Relaxed structures from a DFT study of the gas-phase protolysis MoO2Cl2 + CH3OH → MoO2(CH3O)Cl + HCl

They can include metastable forms and fragments. Learned potentials proposed many of the starting structures.

A free molecule (1 C, 1 Cl, 3 H, 1 Mo and 3 O atoms, singlet), relaxed in ωB97X-D3(BJ):
9
pbc="F F F"
Mo 0.254 1.155 0.822
C -0.182 -1.196 -0.994
H 0.263 -1.784 -0.176
H -1.232 -1.496 -1.135
H 0.376 -1.374 -1.925
O -0.138 0.196 -0.697
Cl -1.652 1.908 1.779
O 1.253 2.432 0.437
O 1.058 0.16 1.892
